Relaxed surfaces of Cs2NbCuS4 (Imm2)

Miller indices refer to the conventional cell with roughly a = 7.3 Å, b = 12.2 Å, c = 5.6 Å. A slab's termination, or an adsorbate's site, needn't be the most stable one. Unless it was free, the lattice is the bulk crystal's, which may come from another functional.

A (110) slab (6 Cs, 3 Cu, 3 Nb and 12 S atoms), relaxed in r2SCAN with the first 8 atoms held:
24
Lattice="5.5643 0 0 2.7821 7.123 0 0 0 33.0612" pbc="T T F"
Cs 2.808 3.833 14.461
S 5.526 6.548 14.952
S 5.578 1.95 15.585
Nb 1.391 0.368 16.531
Cu 4.17 0.368 16.531
S 2.796 5.908 17.476
S 2.744 1.31 18.109
Cs 5.59 4.026 18.6
Cs 2.665 0.096 8.504
S 5.412 2.484 8.813
S 2.67 5.123 9.104
Nb 4.048 3.665 10.213
Cu 6.826 3.661 10.233
S 2.677 2.206 11.354
S 5.399 4.814 11.662
Cs 5.473 0.226 12.293
Cs 5.473 0.509 20.768
S 2.617 3.044 21.4
S 5.459 5.652 21.707
Cu 4.044 4.197 22.829
Nb 6.83 4.194 22.848
S 5.452 2.736 23.957
S 2.63 5.374 24.248
Cs 2.665 0.639 24.558

A (010) slab (6 Cs, 3 Cu, 3 Nb and 12 S atoms), relaxed in r2SCAN:
24
Lattice="5.5643 0 0 0 7.3045 0 0 0 32.77" pbc="T T F"
Cs 5.394 0 8.429
S 5.553 3.652 8.363
S 2.724 1.805 10.233
Nb 1.372 3.652 10.188
Cu 4.156 3.652 10.208
S 2.724 5.5 10.233
S 0.008 3.652 12.05
Cs 0.115 0 12.421
Cs 2.825 3.652 14.25
S 2.862 0 14.543
Cu 1.452 0 16.385
Nb 4.24 0 16.385
S 0.027 1.838 16.385
S 0.027 5.467 16.385
S 2.862 0 18.227
Cs 2.825 3.652 18.52
Cs 0.115 0 20.349
S 0.008 3.652 20.72
S 2.724 1.805 22.537
S 2.724 5.5 22.537
Nb 1.372 3.652 22.582
Cu 4.156 3.652 22.562
Cs 5.394 0 24.341
S 5.553 3.652 24.407

A (100) slab (6 Cs, 3 Cu, 3 Nb and 12 S atoms), relaxed in r2SCAN:
24
Lattice="5.5643 0 0 0 12.2309 0 0 0 27.3607" pbc="T T F"
S 5.56 0 8.27
Nb 4.178 0 10.045
Cu 1.391 0 10.093
S 2.802 1.849 10.084
S 2.802 10.382 10.084
Cs 0.055 3.739 10.172
Cs 0.055 8.492 10.172
S 2.717 6.115 11.825
S 5.512 0 11.921
Cs 2.786 1.979 13.68
S 5.557 4.278 13.68
Nb 1.371 6.115 13.68
Cu 4.143 6.115 13.68
S 5.557 7.953 13.68
Cs 2.786 10.252 13.68
S 5.512 0 15.44
S 2.717 6.115 15.535
Cs 0.055 3.739 17.188
Cs 0.055 8.492 17.188
Cu 1.391 0 17.268
Nb 4.178 0 17.316
S 2.802 1.849 17.277
S 2.802 10.382 17.277
S 5.56 0 19.09

A (130) slab (6 Cs, 3 Cu, 3 Nb and 12 S atoms), relaxed in r2SCAN with the first 8 atoms held:
24
Lattice="5.5643 0 0 2.7821 12.5479 0 0 0 26.7193" pbc="T T F"
S 2.796 1.316 11.75
S 2.744 11.36 12.464
Cs 2.808 4.62 13.324
Cu 1.388 0.417 13.36
Nb 4.174 0.417 13.36
Cs 5.59 8.763 13.396
S 5.526 2.022 14.256
S 5.578 12.067 14.969
S 5.601 7.356 8.249
S 2.785 4.881 9.219
Cu 4.2 6.598 9.913
Nb 6.982 6.593 9.878
Cs 5.468 10.457 9.858
Cs 5.549 2.794 9.999
S 2.76 8.281 10.676
S 5.614 5.826 11.584
S 2.832 7.556 15.135
S 5.542 5.102 16.043
Cs 2.767 10.589 16.72
Nb 4.2 6.789 16.841
Cu 6.982 6.785 16.806
Cs 2.686 2.926 16.861
S 5.567 8.501 17.501
S 2.819 6.027 18.471
